Relaxed structures from a DFT study of an O vacancy near the interface of amorphous HfO2 on amorphous InGa3Zn2O8

They can include metastable forms and reference structures, such as a clean host or a free molecule. Learned potentials proposed many of the starting structures, and made any amorphous part.

A periodic cell (Ga30Hf40In10O159Zn20, charge +2), relaxed in r2SCAN:
259
Lattice="11 0 0 0 11 0 0 0 25.96" pbc="T T T"
Ga 0.901 4.841 0.139
O 0.76 1.449 0.512
Ga 1.793 9.463 0.503
O 4.204 0.106 0.698
O 4.541 5.75 0.702
O 3.437 8.549 0.83
O 10.32 5.821 0.948
O 0.527 8.14 0.885
Zn 4.747 1.962 1.047
In 9.811 2.455 1.1
O 7.68 10.007 1.313
Zn 7.276 0.904 1.637
O 1.861 5.524 1.634
O 7.197 5.883 1.65
Zn 7.112 7.994 1.703
In 9.782 9.827 1.781
Zn 5.705 4.653 2.03
O 1.124 10.424 1.974
O 6.195 2.712 2.133
Ga 4.474 9.85 2.079
Ga 1.496 1.387 2.247
In 3.483 6.845 2.228
O 9.052 7.758 2.224
Ga 0.557 6.781 2.251
O 9.37 0.877 2.448
Ga 8.922 5.579 2.423
O 3.263 2.122 2.484
O 0.702 3.141 2.528
O 8.907 3.708 2.522
O 5.216 8.111 2.741
Zn 2.675 3.993 2.827
O 5.757 0.112 3.003
O 1.817 7.766 3.232
O 4.273 5.262 3.485
Zn 7.537 2.862 3.569
O 10.605 5.88 3.576
O 3.358 10.143 3.554
Ga 1.507 9.593 3.668
Zn 4.063 0.955 3.894
O 10.298 9.619 3.9
Ga 0.251 4.184 4.015
O 1.197 0.809 4.127
O 8.175 5.961 4.188
Ga 6.85 10.531 4.337
In 10.09 0.834 4.446
In 9.185 7.815 4.374
O 7.194 8.745 4.442
Ga 5.6 7.74 4.502
O 1.998 4.565 4.679
O 8.017 0.927 4.891
O 10.259 3.017 5.044
O 6.521 3.49 5.054
Ga 3.544 5.462 5.255
O 3.8 7.452 5.412
Ga 7.281 5.075 5.457
O 1.381 9.386 5.545
O 5.962 6.361 5.614
O 3.882 1.335 5.883
O 6.105 10.675 6.004
In 1.77 0.812 6.135
Zn 5.01 2.998 6.242
O 9.691 7.764 6.394
Ga 2.621 8.414 6.411
O 10.672 0.255 6.555
Ga 7.488 0.952 6.719
Zn 10.766 9.279 6.699
Ga 10.486 3.3 6.839
O 4.123 4.631 6.837
Ga 4.705 10.986 7.076
O 7.864 5.143 7.231
O 1.091 2.457 7.261
O 2.999 10.22 7.301
O 10.52 5.036 7.38
Zn 5.768 6.785 7.413
O 6.273 2.128 7.486
O 9.078 2.241 7.561
Ga 9.06 6.557 7.632
O 1.978 7.503 7.848
O 8.294 10.669 7.829
O 7.364 7.6 8.209
Ga 9.889 0.564 8.278
Zn 0.865 5.909 8.347
In 7.68 3.524 8.636
O 5.609 10.484 8.611
O 0.311 9.768 8.66
Ga 4.159 4.632 8.839
Ga 7.322 9.388 8.84
O 4.537 6.638 8.866
Zn 1.783 2.594 8.974
Ga 2.15 10.083 9.021
O 3.788 2.799 9.062
O 10.139 6.864 9.198
Zn 5.468 1.523 9.268
O 6.002 4.598 9.506
O 2.372 5.413 9.605
Ga 2.849 7.308 9.569
O 1.976 0.682 9.841
O 3.411 9.073 9.864
Ga 10.634 8.66 10.049
O 9.915 0.985 10.076
O 7.188 2.004 10.055
O 8.879 9.3 10.126
In 6.281 6.619 10.224
O 8.825 4.122 10.407
O 6.375 8.838 10.448
O 1.236 7.757 10.605
O 1.202 3.037 10.733
Ga 9.519 5.825 10.681
Ga 4.851 9.908 10.784
O 4.84 0.736 10.898
Ga 8.3 0.886 11.032
Zn 0.551 0.443 11.144
In 3.25 1.966 11.223
O 8.111 6.826 11.171
Zn 7.2 3.448 11.532
Ga 1.834 4.717 11.466
O 3.583 4.005 11.611
O 10.952 5.224 11.647
Ga 7.916 8.783 11.694
O 0.072 9.598 11.846
O 4.999 6.696 11.86
In 10.22 3.113 12.016
O 7.663 10.642 12.213
O 8.29 2.081 12.493
Ga 4.702 5.059 12.54
Ga 1.093 8.008 12.497
O 4.644 9.435 12.517
O 10.908 1.274 12.78
O 2.091 6.278 12.806
O 2.652 0.829 12.858
O 6.243 4.164 12.94
Zn 5.698 8.009 13.248
O 1.291 3.677 13.274
O 10.549 7.34 13.356
O 7.598 8.185 13.382
Zn 10.331 10.41 13.448
Zn 3.414 10.191 13.655
O 9.696 4.168 13.806
Hf 0.24 5.481 13.866
O 2.075 8.591 14.042
Hf 7.357 0.784 14.088
Hf 1.488 1.878 14.105
O 4.296 5.218 14.378
Zn 8.89 7.357 14.556
O 5.666 2.021 14.683
Hf 3.159 6.905 14.719
O 8.898 10.667 14.719
Hf 5.786 4.016 15.024
O 4.9 7.907 15
O 0.542 10.866 15.03
O 8.384 2.12 15.333
O 6.094 10.608 15.269
O 1.654 5.63 15.363
O 2.939 2.366 15.479
O 3.273 10.548 15.541
O 7.378 5.05 15.571
O 10.08 5.921 15.605
O 0.246 2.3 15.682
Hf 9.175 4.027 15.829
Hf 9.896 0.856 16.086
Hf 4.575 0.97 16.113
O 7.926 7.84 16.178
Hf 1.524 9.478 16.163
Hf 6.157 8.863 16.432
O 2.657 7.672 16.593
O 10.967 8.105 16.677
O 5.41 3.979 16.995
Hf 1.802 3.011 17.129
O 10.97 4.141 17.096
Hf 0.691 6.218 17.08
O 10.158 10.391 17.468
O 5.947 1.24 17.584
O 5.468 7.214 17.569
O 8.45 4.292 17.724
Hf 9.132 8.505 17.731
Hf 6.871 5.66 17.768
O 3.492 1.903 17.873
O 9.499 1.852 17.86
O 7.502 9.732 17.864
O 4.93 9.754 17.899
O 2.138 10.083 17.901
O 2.2 4.831 18.01
Hf 3.673 8.106 18.419
O 1.033 1.772 18.51
O 8.248 6.866 18.689
Hf 5.279 2.881 18.764
Hf 10.053 3.665 18.916
O 10.761 5.785 18.917
O 1.651 7.526 18.98
Hf 10.08 0.435 19.223
Hf 6.412 10.974 19.183
Hf 2.679 0.518 19.297
O 6.085 4.803 19.388
O 10.137 8.465 19.53
O 3.835 6.489 19.664
O 6.913 2.128 19.778
Hf 1.79 5.632 19.915
O 4.633 0.96 19.971
O 3.261 9.447 20.081
O 8.364 10.83 20.093
O 0.775 10.818 20.178
O 0.744 3.903 20.319
O 8.874 4.553 20.295
O 9.873 2.093 20.438
O 4.188 3.477 20.399
Hf 9.471 6.53 20.443
Hf 0.969 8.796 20.495
O 6.136 9.767 20.885
O 2.376 1.609 21.114
Hf 4.758 5.359 21.143
Hf 7.606 3.277 21.268
O 0.41 6.814 21.274
O 8.056 7.713 21.312
Hf 0.572 2.286 21.517
O 2.67 5.62 21.741
Hf 4.378 9.081 21.834
Hf 8.085 9.658 21.774
Hf 4.231 2.038 21.949
O 10.262 9.471 21.921
O 6.653 4.941 21.957
O 5.282 7.212 22.014
O 2.277 8.471 22.14
O 4.272 0 22.513
O 6.24 2.166 22.512
O 9.145 5.762 22.524
O 8.73 2.801 22.899
O 4.265 3.994 22.863
Hf 7.244 6.713 22.935
O 0.542 3.469 23.121
Hf 1.632 6.794 23.055
O 0.405 0.954 23.235
O 7.107 8.768 23.437
O 8.658 10.763 23.478
Hf 10.652 10.163 23.711
Hf 9.722 4.341 23.8
O 3.203 1.757 23.987
O 0.363 8.241 24.015
O 4.225 8.977 23.996
Hf 7.12 2.257 24.402
O 5.794 5.99 24.433
O 3.093 6.364 24.41
O 0.306 5.81 24.508
Hf 3.966 10.926 24.538
O 6.083 0.344 24.739
Hf 1.314 2.135 24.676
Hf 4.149 4.486 24.737
O 8.428 6.807 24.772
O 1.901 10.446 24.938
O 8.051 4.019 24.967
Hf 7.497 9.951 25.106
Hf 4.639 7.496 25.256
O 5.435 3.038 25.411
Hf 10.202 7.38 25.419
O 10.697 3.482 25.501
O 2.358 3.811 25.463
O 9.619 9.474 25.518
Zn 7.232 5.549 25.746
O 8.241 1.379 25.893
O 6.254 8.441 25.94

A periodic cell (Ga30Hf40In10O159Zn20, charge +1, net moment 1 μB), relaxed in r2SCAN:
259
Lattice="11 0 0 0 11 0 0 0 25.96" pbc="T T T"
Ga 0.896 4.832 0.145
O 0.763 1.434 0.494
Ga 1.797 9.442 0.5
O 4.203 0.097 0.683
O 4.543 5.744 0.69
O 3.446 8.539 0.818
O 10.316 5.804 0.942
O 0.562 8.094 0.851
Zn 4.747 1.954 1.052
In 9.81 2.45 1.104
O 7.673 10.01 1.302
Zn 7.279 0.909 1.643
O 1.864 5.507 1.633
O 7.194 5.881 1.655
Zn 7.113 7.997 1.719
In 9.777 9.831 1.783
O 1.1 10.402 1.957
O 6.207 2.698 2.125
Zn 5.713 4.646 2.067
Ga 4.474 9.847 2.075
Ga 1.488 1.37 2.239
Ga 0.558 6.769 2.247
In 3.485 6.835 2.232
O 9.068 7.76 2.201
O 9.362 0.874 2.445
Ga 8.92 5.568 2.429
O 3.254 2.108 2.463
O 0.684 3.123 2.508
O 8.895 3.7 2.518
O 5.215 8.107 2.727
Zn 2.68 3.975 2.82
O 5.746 0.107 2.999
O 1.812 7.762 3.215
O 4.273 5.239 3.474
O 3.342 10.142 3.532
Zn 7.543 2.837 3.59
O 10.606 5.865 3.567
Ga 1.495 9.587 3.671
Zn 4.056 0.951 3.894
O 10.296 9.619 3.896
Ga 0.248 4.167 4.003
O 1.193 0.797 4.113
O 8.18 5.967 4.184
Ga 6.847 10.544 4.339
In 9.182 7.821 4.372
O 7.201 8.757 4.393
In 10.087 0.83 4.454
Ga 5.586 7.771 4.506
O 1.996 4.533 4.662
O 8.004 0.957 4.882
O 10.251 3.014 5.041
O 6.505 3.519 5.035
Ga 3.53 5.447 5.25
O 3.777 7.425 5.385
Ga 7.274 5.094 5.46
O 1.375 9.358 5.54
O 5.98 6.402 5.623
O 3.901 1.328 5.871
O 6.134 10.656 6.022
In 1.777 0.835 6.134
Zn 5.013 2.993 6.224
O 9.674 7.778 6.397
Ga 2.631 8.408 6.414
O 10.675 0.26 6.554
Ga 7.498 0.959 6.727
Zn 10.773 9.281 6.701
Ga 10.48 3.311 6.836
O 4.121 4.625 6.838
Ga 4.71 10.969 7.072
O 7.868 5.142 7.231
O 1.09 2.486 7.259
O 3 10.209 7.296
O 10.518 5.053 7.366
Zn 5.738 6.861 7.404
O 6.28 2.139 7.485
O 9.083 2.245 7.568
Ga 9.063 6.555 7.628
O 8.301 10.679 7.847
O 1.971 7.505 7.858
O 7.359 7.601 8.23
Ga 9.902 0.568 8.287
Zn 0.872 5.909 8.334
In 7.676 3.529 8.632
O 5.61 10.479 8.624
O 0.305 9.78 8.67
Ga 4.166 4.634 8.829
Ga 7.324 9.394 8.848
O 4.534 6.643 8.87
Zn 1.778 2.596 8.975
Ga 2.152 10.098 9.011
O 3.784 2.804 9.082
O 10.138 6.867 9.201
Zn 5.463 1.52 9.258
O 6.001 4.592 9.535
O 2.371 5.417 9.615
Ga 2.844 7.316 9.573
O 1.977 0.688 9.855
O 3.401 9.082 9.877
Ga 10.635 8.658 10.047
O 9.912 0.996 10.091
O 7.185 2.003 10.054
O 8.882 9.303 10.142
In 6.289 6.623 10.214
O 8.829 4.121 10.415
O 6.378 8.839 10.463
O 1.23 7.758 10.618
O 1.189 3.043 10.738
Ga 9.52 5.829 10.679
Ga 4.852 9.913 10.778
O 4.853 0.741 10.908
Ga 8.291 0.885 11.033
Zn 0.548 0.444 11.149
In 3.256 1.968 11.217
O 8.113 6.824 11.188
Zn 7.183 3.447 11.517
Ga 1.831 4.724 11.454
O 3.571 4.003 11.636
O 10.952 5.235 11.656
Ga 7.917 8.778 11.702
O 5.008 6.697 11.862
O 0.077 9.607 11.862
In 10.211 3.114 11.999
O 7.667 10.642 12.226
O 8.276 2.082 12.498
Ga 4.705 5.062 12.535
Ga 1.092 8.018 12.503
O 4.64 9.439 12.515
O 10.905 1.283 12.792
O 2.092 6.289 12.817
O 2.657 0.841 12.867
O 6.242 4.161 12.944
Zn 5.693 8.013 13.242
O 1.294 3.688 13.283
O 10.551 7.348 13.372
O 7.593 8.191 13.395
Zn 10.326 10.415 13.451
Zn 3.413 10.199 13.652
O 9.699 4.165 13.806
Hf 0.24 5.483 13.863
Hf 7.359 0.786 14.084
Hf 1.487 1.893 14.098
O 2.076 8.598 14.054
O 4.298 5.221 14.379
Zn 8.891 7.363 14.554
O 5.668 2.02 14.682
Hf 3.158 6.903 14.715
O 8.895 10.667 14.727
Hf 5.785 4.016 15.017
O 4.898 7.908 15
O 0.536 10.857 15.039
O 8.389 2.121 15.335
O 6.093 10.609 15.274
O 1.653 5.63 15.365
O 2.942 2.369 15.482
O 3.277 10.549 15.543
O 7.375 5.051 15.57
O 10.079 5.922 15.608
O 0.255 2.291 15.69
Hf 9.174 4.03 15.822
Hf 9.897 0.854 16.089
Hf 4.575 0.974 16.11
O 7.925 7.84 16.179
Hf 1.53 9.474 16.156
Hf 6.155 8.861 16.429
O 2.658 7.666 16.595
O 10.967 8.106 16.68
O 5.411 3.968 16.993
Hf 1.801 3.006 17.129
O 10.968 4.137 17.092
Hf 0.69 6.217 17.078
O 10.145 10.389 17.474
O 5.944 1.231 17.587
O 5.466 7.206 17.565
O 8.447 4.287 17.72
Hf 9.13 8.502 17.732
Hf 6.869 5.654 17.766
O 9.496 1.847 17.864
O 3.49 1.9 17.876
O 4.931 9.742 17.907
O 7.497 9.725 17.869
O 2.138 10.081 17.898
O 2.198 4.827 18.009
Hf 3.672 8.098 18.418
O 1.03 1.767 18.51
O 8.245 6.86 18.686
Hf 5.278 2.874 18.764
Hf 10.049 3.66 18.911
O 10.758 5.78 18.912
O 1.649 7.522 18.979
Hf 10.078 0.431 19.227
Hf 6.41 10.967 19.187
Hf 2.676 0.512 19.297
O 6.079 4.799 19.384
O 10.136 8.459 19.53
O 3.833 6.483 19.665
O 6.912 2.121 19.776
Hf 1.787 5.627 19.913
O 4.631 0.952 19.971
O 3.256 9.44 20.081
O 8.363 10.825 20.096
O 0.775 10.81 20.176
O 0.738 3.899 20.314
O 8.866 4.546 20.284
O 9.867 2.09 20.442
O 4.188 3.469 20.4
Hf 9.47 6.521 20.439
Hf 0.969 8.789 20.498
O 6.138 9.762 20.892
O 2.371 1.611 21.11
Hf 4.756 5.351 21.145
Hf 7.609 3.267 21.269
O 0.41 6.806 21.269
O 8.057 7.705 21.306
Hf 0.566 2.286 21.519
O 2.666 5.609 21.738
Hf 4.376 9.073 21.834
Hf 8.092 9.648 21.777
O 10.268 9.468 21.917
Hf 4.227 2.032 21.953
O 6.652 4.931 21.953
O 5.285 7.205 22.008
O 2.277 8.461 22.14
O 6.238 2.156 22.504
O 9.147 5.749 22.503
O 4.261 10.992 22.506
O 8.726 2.801 22.903
O 4.265 3.989 22.865
Hf 7.247 6.702 22.933
O 0.528 3.471 23.117
Hf 1.631 6.781 23.058
O 0.406 0.949 23.23
O 7.131 8.752 23.44
O 8.666 10.757 23.475
Hf 10.66 10.153 23.715
Hf 9.708 4.349 23.814
O 3.194 1.746 23.98
O 0.347 8.222 23.998
O 4.239 8.969 23.99
Hf 7.115 2.245 24.401
O 5.798 5.981 24.424
O 3.1 6.365 24.398
O 0.307 5.799 24.506
Hf 3.956 10.915 24.536
O 6.077 0.332 24.72
Hf 1.307 2.139 24.67
Hf 4.152 4.484 24.743
O 8.443 6.748 24.755
O 1.895 10.413 24.922
O 8.041 4.003 24.976
Hf 7.5 9.956 25.11
Hf 4.648 7.49 25.262
O 5.429 3.023 25.4
O 2.355 3.81 25.45
Hf 10.2 7.369 25.422
O 10.693 3.473 25.498
O 9.623 9.458 25.515
Zn 7.219 5.535 25.756
O 8.241 1.356 25.875
O 6.277 8.421 25.926

A periodic cell (Ga30Hf40In10O159Zn20, charge +1, net moment 1 μB), relaxed in r2SCAN:
259
Lattice="11 0 0 0 11 0 0 0 25.96" pbc="T T T"
Ga 0.875 4.861 0.173
O 0.609 1.355 0.414
Ga 1.815 9.395 0.549
O 4.244 0.014 0.654
O 4.47 5.758 0.763
O 0.577 8.051 0.796
Zn 4.725 1.912 0.969
O 10.271 5.836 0.951
O 3.437 8.471 0.981
In 9.742 2.471 1.115
O 7.732 9.991 1.266
Zn 7.169 8.03 1.573
Zn 7.263 0.887 1.675
O 1.806 5.52 1.705
O 7.148 5.903 1.652
In 9.795 9.905 1.805
O 1.027 10.389 1.932
Zn 5.613 4.605 1.994
O 6.177 2.672 2.12
Ga 4.495 9.775 2.076
Ga 1.386 1.32 2.164
O 3.136 2.054 2.199
Ga 0.501 6.795 2.244
O 9.085 7.789 2.249
O 0.536 3.06 2.396
Ga 8.873 5.683 2.393
O 9.253 0.927 2.549
O 8.914 3.814 2.578
In 3.455 6.808 2.586
Zn 2.592 3.867 2.707
O 5.331 8.02 2.802
O 5.779 0.045 2.902
O 1.656 7.855 3.231
O 4.21 4.939 3.422
O 3.318 10.168 3.454
Zn 7.481 3.014 3.554
O 10.473 5.897 3.609
Zn 4.063 0.985 3.703
Ga 1.464 9.708 3.741
Ga 0.061 4.093 3.883
O 10.377 9.68 3.936
O 1.126 0.782 4.091
O 7.882 6.225 4.21
Ga 6.353 7.456 4.223
Ga 6.77 10.552 4.346
In 9.39 7.871 4.418
O 1.81 4.256 4.548
O 7.459 8.89 4.507
In 9.998 0.84 4.596
O 3.303 6.797 5.043
O 7.931 0.789 5.123
O 10.158 3.013 5.071
O 6.564 3.628 5.059
O 3.706 2.001 5.232
Ga 3.392 4.961 5.21
Ga 7.144 5.21 5.644
O 1.533 9.32 5.625
O 5.841 6.557 5.714
O 5.639 10.807 5.794
In 1.949 1.238 6.018
Ga 2.355 7.816 6.097
Zn 5.119 2.845 6.157
O 9.798 7.884 6.445
O 10.847 0.408 6.615
Ga 10.551 3.462 6.819
O 4.144 4.469 6.83
Zn 10.923 9.421 6.78
Ga 7.091 0.559 6.872
Ga 4.632 9.99 7.115
O 1.217 2.767 7.24
O 10.626 5.236 7.224
O 8.007 5.155 7.25
Zn 5.558 7.407 7.351
O 3.05 10.925 7.377
O 6.359 2.144 7.489
Ga 9.177 6.595 7.617
O 9.33 2.48 7.791
O 1.942 7.421 7.806
O 8.445 10.649 7.81
Ga 9.895 0.754 8.241
O 7.4 7.604 8.195
O 5.983 10.454 8.316
Zn 0.903 5.832 8.441
In 7.706 3.509 8.635
Ga 4.212 4.624 8.743
O 0.41 9.778 8.705
O 4.546 6.658 8.813
Ga 7.527 9.344 8.883
Ga 2.203 10.299 8.903
Zn 1.764 2.633 9.007
Zn 5.413 1.522 9.129
O 3.783 2.823 9.144
O 10.194 6.863 9.254
O 6.02 4.586 9.472
Ga 2.877 7.36 9.479
O 3.529 9.157 9.536
O 2.418 5.43 9.637
O 1.936 0.754 9.949
O 9.87 0.952 10.104
O 7.127 2.006 10.077
In 6.325 6.601 10.105
Ga 10.745 8.665 10.061
O 8.957 9.257 10.191
O 6.399 8.843 10.428
O 8.831 4.131 10.468
O 1.386 7.824 10.626
O 4.802 0.61 10.685
O 1.13 3.112 10.741
Ga 9.519 5.84 10.723
Ga 4.829 9.81 10.786
Ga 8.249 0.889 11.034
Zn 0.485 0.424 11.143
In 3.317 1.947 11.196
O 8.091 6.824 11.182
Zn 7.217 3.449 11.541
Ga 1.855 4.742 11.462
O 3.564 3.968 11.697
O 10.973 5.293 11.686
Ga 7.915 8.763 11.712
O 5.075 6.656 11.795
O 0.116 9.582 11.876
In 10.246 3.109 12.003
O 7.616 10.636 12.221
O 8.313 2.063 12.51
Ga 4.737 5.049 12.512
Ga 1.148 8.011 12.521
O 4.484 9.287 12.462
O 10.975 1.277 12.816
O 2.118 6.297 12.838
O 2.815 0.9 12.919
O 6.252 4.131 12.964
Zn 5.686 7.951 13.214
O 1.304 3.704 13.302
O 10.578 7.371 13.392
O 7.579 8.19 13.402
Zn 10.387 10.393 13.474
Zn 3.437 10.192 13.686
O 9.716 4.157 13.815
Hf 0.247 5.489 13.874
Hf 7.4 0.785 14.097
Hf 1.557 1.918 14.093
O 2.089 8.593 14.095
O 4.317 5.238 14.36
Zn 8.918 7.402 14.555
O 5.716 2.018 14.702
Hf 3.17 6.898 14.735
O 8.932 10.662 14.723
Hf 5.763 4.012 15.035
O 4.914 7.913 14.987
O 0.562 10.82 15.048
O 8.447 2.116 15.343
O 6.111 10.601 15.266
O 1.661 5.626 15.377
O 3.012 2.412 15.492
O 7.358 5.045 15.587
O 10.078 5.926 15.613
O 3.296 10.555 15.565
O 0.36 2.239 15.722
Hf 9.154 4.049 15.825
Hf 9.945 0.849 16.093
Hf 4.598 0.979 16.117
O 7.945 7.85 16.175
Hf 1.544 9.453 16.177
Hf 6.167 8.854 16.428
O 2.682 7.655 16.617
O 10.982 8.093 16.699
O 5.412 3.967 17.022
Hf 1.825 2.995 17.141
O 10.964 4.12 17.084
Hf 0.689 6.198 17.087
O 10.16 10.379 17.479
O 5.957 1.224 17.598
O 5.479 7.194 17.566
O 8.447 4.277 17.737
Hf 9.137 8.494 17.742
Hf 6.861 5.637 17.796
O 9.526 1.839 17.867
O 3.503 1.882 17.884
O 4.948 9.727 17.918
O 7.507 9.714 17.874
O 2.16 10.062 17.917
O 2.193 4.823 18.02
Hf 3.684 8.093 18.439
O 1.053 1.763 18.534
O 8.245 6.853 18.697
Hf 5.282 2.856 18.788
Hf 10.057 3.654 18.917
O 10.757 5.771 18.92
O 1.658 7.518 19
Hf 10.09 0.423 19.232
Hf 6.414 10.95 19.196
Hf 2.69 0.5 19.309
O 6.102 4.774 19.426
O 10.137 8.45 19.544
O 3.842 6.46 19.67
O 6.921 2.114 19.79
Hf 1.789 5.625 19.923
O 4.639 0.946 19.983
O 3.275 9.428 20.101
O 8.368 10.82 20.09
O 0.787 10.801 20.181
O 0.747 3.896 20.324
O 8.884 4.542 20.314
O 9.883 2.079 20.445
O 4.195 3.457 20.426
Hf 9.465 6.522 20.458
Hf 0.971 8.785 20.511
O 6.141 9.758 20.9
O 2.379 1.599 21.122
Hf 4.746 5.342 21.171
Hf 7.586 3.288 21.274
O 0.404 6.796 21.279
O 8.055 7.705 21.325
Hf 0.576 2.278 21.518
O 2.665 5.609 21.751
Hf 8.103 9.655 21.776
Hf 4.381 9.062 21.866
O 10.268 9.489 21.917
Hf 4.216 2.021 21.985
O 6.638 4.937 21.996
O 5.288 7.199 22.014
O 2.279 8.456 22.15
O 6.225 2.168 22.511
O 4.263 10.98 22.526
O 9.126 5.773 22.552
O 8.705 2.808 22.907
O 4.236 3.981 22.894
Hf 7.219 6.727 22.961
O 0.51 3.47 23.121
Hf 1.623 6.782 23.067
O 0.435 0.947 23.231
O 7.12 8.784 23.43
O 8.675 10.779 23.474
Hf 10.67 10.165 23.725
Hf 9.704 4.342 23.816
O 3.171 1.73 24.021
O 0.317 8.217 23.951
O 4.22 8.927 24.028
Hf 7.101 2.253 24.401
O 3.073 6.364 24.426
O 0.293 5.805 24.516
O 5.753 5.996 24.475
Hf 3.929 10.876 24.551
O 6.085 0.358 24.71
Hf 1.272 2.166 24.681
Hf 4.122 4.495 24.766
O 8.383 6.812 24.806
O 8.043 4.006 24.995
O 1.91 10.336 24.952
Hf 7.502 9.982 25.085
O 5.426 3.046 25.409
Hf 10.189 7.394 25.392
Hf 4.578 7.466 25.385
O 10.671 3.507 25.52
O 2.327 3.821 25.487
O 9.642 9.476 25.506
Zn 7.197 5.523 25.75
O 8.216 1.376 25.907
O 6.213 8.486 25.909
